Relaxed crystal structures

Ca4GeSi (P4/mmm), relaxed in r2SCAN:
{"group": "P4/mmm", "cell": {"a": 5.067, "c": 7.166}, "sites": [["Ge", "1a", 0, 0, 0], ["Si", "1d", 0.5, 0.5, 0.5], ["Ca", "4i", 0, 0.5, 0.2503]]}

Ba4GeSi (P4/mmm), relaxed in r2SCAN:
{"group": "P4/mmm", "cell": {"a": 5.66, "c": 8.003}, "sites": [["Ge", "1a", 0, 0, 0], ["Si", "1d", 0.5, 0.5, 0.5], ["Ba", "4i", 0, 0.5, 0.2507]]}

Ca4GeSi (P21/m), relaxed in r2SCAN:
{"group": "P2_1/m", "cell": {"a": 7.637, "b": 4.824, "c": 9.011, "beta": 89.87}, "sites": [["Ge", "2e", 0.2532, 0.25, 0.1037], ["Si", "2e", 0.7539, 0.25, 0.396], ["Ca", "2e", 0.6533, 0.25, 0.0752], ["Ca", "2e", 0.1534, 0.25, 0.4245], ["Ca", "2e", 0.5181, 0.25, 0.6764], ["Ca", "2e", 0.0199, 0.25, 0.8221]]}

Ca4SnGe (P21/m), relaxed in r2SCAN:
{"group": "P2_1/m", "cell": {"a": 7.827, "b": 4.967, "c": 9.237, "beta": 88.14}, "sites": [["Ge", "2e", 0.254, 0.25, 0.0966], ["Sn", "2e", 0.7535, 0.25, 0.3897], ["Ca", "2e", 0.6482, 0.25, 0.0637], ["Ca", "2e", 0.1619, 0.25, 0.4134], ["Ca", "2e", 0.5122, 0.25, 0.6846], ["Ca", "2e", 0.0256, 0.25, 0.8257]]}

Ba4SnGe (P21/m), relaxed in r2SCAN:
{"group": "P2_1/m", "cell": {"a": 8.703, "b": 5.571, "c": 10.354, "beta": 88.57}, "sites": [["Ge", "2e", 0.2513, 0.25, 0.0925], ["Sn", "2e", 0.7503, 0.25, 0.3942], ["Ba", "2e", 0.6429, 0.25, 0.0703], ["Ba", "2e", 0.1566, 0.25, 0.4053], ["Ba", "2e", 0.5123, 0.25, 0.6785], ["Ba", "2e", 0.025, 0.25, 0.8299]]}

Ca4GeSi (Pmc21), relaxed in r2SCAN:
{"group": "Pmc2_1", "cell": {"a": 4.824, "b": 9.011, "c": 7.636}, "sites": [["Ge", "2a", 0, 0.8537, 0.2535], ["Si", "2b", 0.5, 0.646, 0.7466], ["Ca", "2a", 0, 0.8253, 0.6538], ["Ca", "2b", 0.5, 0.6745, 0.3472], ["Ca", "2a", 0, 0.4279, 0.5192], ["Ca", "2b", 0.5, 0.0736, 0.481]]}

Sr4GeSi (P4/mmm), relaxed in r2SCAN:
{"group": "P4/mmm", "cell": {"a": 5.4, "c": 7.638}, "sites": [["Ge", "1a", 0, 0, 0], ["Si", "1d", 0.5, 0.5, 0.5], ["Sr", "4i", 0, 0.5, 0.2503]]}

Ca4GaGe (P4/mmm), relaxed in r2SCAN:
{"group": "P4/mmm", "cell": {"a": 5.088, "c": 7.36}, "sites": [["Ge", "1a", 0, 0, 0], ["Ga", "1d", 0.5, 0.5, 0.5], ["Ca", "4i", 0, 0.5, 0.2436]]}

YNi4Ge (Cmmm), relaxed in r2SCAN:
{"group": "Cmmm", "cell": {"a": 5.004, "b": 8.291, "c": 3.969}, "sites": [["Y", "2a", 0, 0, 0], ["Ni", "4i", 0, 0.3345, 0], ["Ni", "4f", 0.25, 0.25, 0.5], ["Ge", "2c", 0.5, 0, 0.5]]}

YNi4Ge (P6222), relaxed in r2SCAN:
{"group": "P6_222", "cell": {"a": 4.887, "c": 11.95}, "sites": [["Y", "3a", 0, 0, 0], ["Ni", "6i", 0.3308, 0.6616, 0], ["Ni", "6f", 0.5, 0, 0.1649], ["Ge", "3d", 0.5, 0, 0.5]]}

YNi4Ge (P-6m2), relaxed in r2SCAN:
{"group": "P-6m2", "cell": {"a": 5.041, "c": 3.785}, "sites": [["Y", "1a", 0, 0, 0], ["Ge", "1c", "1/3", "2/3", 0], ["Ni", "1e", "2/3", "1/3", 0], ["Ni", "3k", 0.5022, 0.4978, 0.5]]}
